Relaxed surfaces of Ni3O4 (Cmmm)

Miller indices refer to the conventional cell with roughly a = 6.0 Å, b = 8.2 Å, c = 2.9 Å. A slab's termination, or an adsorbate's site, needn't be the most stable one. Unless it was free, the lattice is the bulk crystal's, which may come from another functional.

A (201) slab (18 Ni and 24 O atoms, net moment 3.7 μB), relaxed in RPBE:
42
Lattice="5.8792 0 0 0.1337 5.8777 0 0 0 24.8468" pbc="T T F"
O 1.32 1.327 6.907
Ni 0.059 0.014 7.238
Ni 2.896 0.271 7.271
O 4.626 1.372 7.284
Ni 0.208 2.908 7.254
O 1.534 4.573 7.343
O 4.764 4.52 7.371
Ni 4.571 1.522 9.297
O 5.906 3.102 9.319
Ni 1.642 4.508 9.291
Ni 4.591 4.469 9.285
O 5.957 5.766 9.292
O 3.289 5.855 9.28
O 3.188 3.165 9.446
O 4.476 4.399 11.215
O 1.796 4.424 11.338
Ni 3.063 0.138 11.376
O 4.444 1.727 11.384
Ni 0.179 3.079 11.386
Ni 3.119 3.072 11.369
O 1.752 1.741 11.556
O 3.045 3.005 13.29
O 2.999 0.314 13.463
Ni 1.684 1.669 13.478
Ni 4.619 1.659 13.471
O 0.362 3.023 13.509
Ni 1.744 4.608 13.461
O 0.326 0.343 13.632
O 1.59 1.602 15.401
Ni 3.2 0.183 15.55
O 1.724 4.761 15.528
Ni 0.253 0.229 15.562
O 4.777 1.563 15.567
Ni 0.282 3.178 15.555
O 4.939 4.77 15.555
O 0.199 0.058 17.476
O 0.22 3.288 17.504
O 3.349 0.123 17.563
Ni 4.489 1.828 17.576
Ni 1.914 4.576 17.592
Ni 4.81 4.659 17.609
O 3.469 3.428 17.94

A (201) slab with H2O added as an adsorbate (2 H, 36 Ni and 49 O atoms, net moment 7.3 μB), relaxed in RPBE with the first 42 atoms held:
87
Lattice="-5.7455 5.8777 0 -6.0129 -5.8777 0 0 0 24.8468" pbc="T T F"
O -4.693 -4.551 5.657
O -4.559 1.327 5.657
O -7.266 -4.506 6.034
Ni -5.805 -2.969 6.004
Ni -11.7 0.014 5.988
Ni -5.82 0.014 5.988
Ni -8.862 0.271 6.021
Ni -2.983 0.271 6.021
O -7.132 1.372 6.034
Ni -5.671 2.908 6.004
O -7.128 -1.358 6.121
O -10.358 -1.305 6.093
O -4.479 -1.305 6.093
O -6.995 4.52 6.121
Ni -7.321 -4.356 8.047
Ni -10.25 -1.37 8.041
Ni -7.301 -1.408 8.035
Ni -4.371 -1.37 8.041
O -5.935 -0.112 8.042
O -8.603 -0.022 8.03
O -2.724 -0.022 8.03
Ni -7.188 1.522 8.047
Ni -7.167 4.469 8.035
O -5.801 5.766 8.042
O -5.986 -2.776 8.069
O -5.853 3.102 8.069
O -8.704 -2.713 8.196
O -2.825 -2.713 8.196
O -7.416 -1.478 9.965
O -1.537 -1.478 9.965
O -7.449 -4.151 10.134
Ni -8.773 -2.805 10.119
Ni -5.834 -2.799 10.136
Ni -2.894 -2.805 10.119
O -10.096 -1.454 10.088
O -4.217 -1.454 10.088
Ni -8.696 0.138 10.126
Ni -2.816 0.138 10.126
O -7.315 1.727 10.134
Ni -5.7 3.079 10.136
O -4.261 -4.136 10.306
O -4.127 1.741 10.306
O -8.847 -2.873 12.04
O -2.968 -2.87 12.04
Ni -7.272 -4.219 12.221
Ni -4.327 -4.209 12.227
Ni -10.142 -1.27 12.214
Ni -4.271 -1.269 12.213
O -8.756 0.316 12.215
O -2.881 0.314 12.215
Ni -7.142 1.659 12.231
Ni -4.196 1.669 12.23
O -5.649 -2.857 12.257
O -5.517 3.022 12.267
O -5.684 -5.536 12.38
O -5.555 0.342 12.388
O -4.414 -4.284 14.15
O -4.289 1.597 14.154
O -7.108 -4.314 14.313
Ni -5.727 -2.703 14.308
O -10.167 -1.121 14.269
O -6.961 -1.105 14.304
O -4.297 -1.118 14.285
Ni -11.5 0.226 14.307
Ni -8.558 0.198 14.318
Ni -5.633 0.229 14.313
Ni -2.679 0.183 14.296
O -6.979 1.567 14.342
Ni -5.608 3.172 14.305
O -6.819 4.772 14.303
O -11.551 0.053 16.222
O -5.71 0.064 16.229
O -5.647 3.29 16.248
Ni -7.387 -4.068 16.326
O -5.793 -2.601 16.262
Ni -9.976 -1.329 16.331
Ni -4.094 -1.297 16.343
O -8.438 0.064 16.326
O -2.519 0.133 16.308
Ni -7.093 -1.249 16.354
Ni -7.135 1.749 16.445
Ni -6.945 4.659 16.354
O -8.425 -2.484 16.699
O -2.552 -2.421 16.726
H -7.975 2.575 18.441
O -7.416 1.779 18.609
H -8.055 1.057 18.746

A (201) slab with NH3 added as an adsorbate (3 H, 1 N, 36 Ni and 48 O atoms, net moment 7.2 μB), relaxed in RPBE with the first 42 atoms held:
88
Lattice="-5.7455 5.8777 0 -6.0129 -5.8777 0 0 0 24.8468" pbc="T T F"
O -4.693 -4.551 5.657
O -4.559 1.327 5.657
O -7.266 -4.506 6.034
Ni -5.805 -2.969 6.004
Ni -11.7 0.014 5.988
Ni -5.82 0.014 5.988
Ni -8.862 0.271 6.021
Ni -2.983 0.271 6.021
O -7.132 1.372 6.034
Ni -5.671 2.908 6.004
O -7.128 -1.358 6.121
O -10.358 -1.305 6.093
O -4.479 -1.305 6.093
O -6.995 4.52 6.121
Ni -7.321 -4.356 8.047
Ni -10.25 -1.37 8.041
Ni -7.301 -1.408 8.035
Ni -4.371 -1.37 8.041
O -5.935 -0.112 8.042
O -8.603 -0.022 8.03
O -2.724 -0.022 8.03
Ni -7.188 1.522 8.047
Ni -7.167 4.469 8.035
O -5.801 5.766 8.042
O -5.986 -2.776 8.069
O -5.853 3.102 8.069
O -8.704 -2.713 8.196
O -2.825 -2.713 8.196
O -7.416 -1.478 9.965
O -1.537 -1.478 9.965
O -7.449 -4.151 10.134
Ni -8.773 -2.805 10.119
Ni -5.834 -2.799 10.136
Ni -2.894 -2.805 10.119
O -10.096 -1.454 10.088
O -4.217 -1.454 10.088
Ni -8.696 0.138 10.126
Ni -2.816 0.138 10.126
O -7.315 1.727 10.134
Ni -5.7 3.079 10.136
O -4.261 -4.136 10.306
O -4.127 1.741 10.306
O -8.848 -2.874 12.04
O -2.968 -2.869 12.04
Ni -7.274 -4.219 12.218
Ni -4.327 -4.208 12.225
O -5.65 -2.856 12.249
Ni -10.144 -1.27 12.213
Ni -4.274 -1.268 12.213
O -8.756 0.318 12.216
O -2.884 0.311 12.213
Ni -7.143 1.665 12.238
Ni -4.198 1.668 12.231
O -5.518 3.021 12.26
O -5.685 -5.534 12.376
O -5.56 0.346 12.395
O -4.415 -4.28 14.147
O -4.284 1.593 14.155
O -7.111 -4.312 14.306
Ni -5.732 -2.702 14.305
O -10.17 -1.117 14.264
O -6.965 -1.1 14.307
O -4.3 -1.121 14.282
Ni -11.502 0.231 14.303
Ni -8.557 0.202 14.32
Ni -5.634 0.231 14.321
Ni -2.68 0.184 14.296
Ni -5.602 3.172 14.314
O -6.822 4.778 14.298
O -6.98 1.575 14.36
O -5.698 0.042 16.238
O -11.554 0.069 16.22
Ni -7.38 -4.07 16.319
O -5.801 -2.611 16.268
Ni -9.977 -1.313 16.33
Ni -4.083 -1.323 16.324
O -8.45 0.053 16.324
O -2.523 0.129 16.311
O -5.614 3.317 16.27
Ni -6.942 4.66 16.346
Ni -7.097 -1.256 16.351
Ni -7.164 1.762 16.483
O -8.431 -2.487 16.713
O -2.535 -2.426 16.703
N -7.029 1.648 18.553
H -7.547 0.849 18.923
H -6.058 1.58 18.865
H -7.44 2.502 18.935

A (201) slab (36 Ni and 48 O atoms, net moment 7.4 μB), relaxed in RPBE with the first 42 atoms held:
84
Lattice="-5.7455 5.8777 0 -6.0129 -5.8777 0 0 0 24.8468" pbc="T T F"
O -4.693 -4.551 5.657
O -4.559 1.327 5.657
O -7.266 -4.506 6.034
Ni -5.805 -2.969 6.004
Ni -11.7 0.014 5.988
Ni -5.82 0.014 5.988
Ni -8.862 0.271 6.021
Ni -2.983 0.271 6.021
O -7.132 1.372 6.034
Ni -5.671 2.908 6.004
O -7.128 -1.358 6.121
O -10.358 -1.305 6.093
O -4.479 -1.305 6.093
O -6.995 4.52 6.121
Ni -7.321 -4.356 8.047
Ni -10.25 -1.37 8.041
Ni -7.301 -1.408 8.035
Ni -4.371 -1.37 8.041
O -5.935 -0.112 8.042
O -8.603 -0.022 8.03
O -2.724 -0.022 8.03
Ni -7.188 1.522 8.047
Ni -7.167 4.469 8.035
O -5.801 5.766 8.042
O -5.986 -2.776 8.069
O -5.853 3.102 8.069
O -8.704 -2.713 8.196
O -2.825 -2.713 8.196
O -7.416 -1.478 9.965
O -1.537 -1.478 9.965
O -7.449 -4.151 10.134
Ni -8.773 -2.805 10.119
Ni -5.834 -2.799 10.136
Ni -2.894 -2.805 10.119
O -10.096 -1.454 10.088
O -4.217 -1.454 10.088
Ni -8.696 0.138 10.126
Ni -2.816 0.138 10.126
O -7.315 1.727 10.134
Ni -5.7 3.079 10.136
O -4.261 -4.136 10.306
O -4.127 1.741 10.306
O -8.847 -2.872 12.04
O -2.967 -2.871 12.04
Ni -7.273 -4.217 12.225
Ni -4.329 -4.208 12.229
Ni -10.147 -1.268 12.212
Ni -4.268 -1.269 12.215
O -8.759 0.315 12.213
O -2.879 0.315 12.216
Ni -7.14 1.66 12.223
Ni -4.195 1.67 12.229
O -5.649 -2.854 12.262
O -5.517 3.022 12.26
O -5.689 -5.532 12.386
O -5.553 0.343 12.387
O -4.417 -4.278 14.152
O -4.286 1.601 14.152
O -7.11 -4.311 14.325
Ni -5.732 -2.697 14.312
O -10.168 -1.118 14.277
O -6.958 -1.101 14.308
O -4.292 -1.116 14.286
Ni -11.501 0.231 14.317
Ni -8.558 0.186 14.3
Ni -5.627 0.232 14.317
Ni -2.677 0.183 14.304
O -6.98 1.568 14.32
Ni -5.597 3.179 14.309
O -6.82 4.775 14.311
O -11.54 0.049 16.232
O -5.684 0.062 16.231
Ni -7.422 -4.034 16.327
O -5.805 -2.586 16.263
Ni -9.982 -1.289 16.347
Ni -4.098 -1.294 16.349
O -8.416 0.13 16.314
O -2.522 0.135 16.319
Ni -7.277 1.837 16.328
O -5.655 3.292 16.258
Ni -7.087 -1.212 16.364
Ni -6.941 4.664 16.366
O -8.434 -2.436 16.701
O -2.541 -2.44 16.699
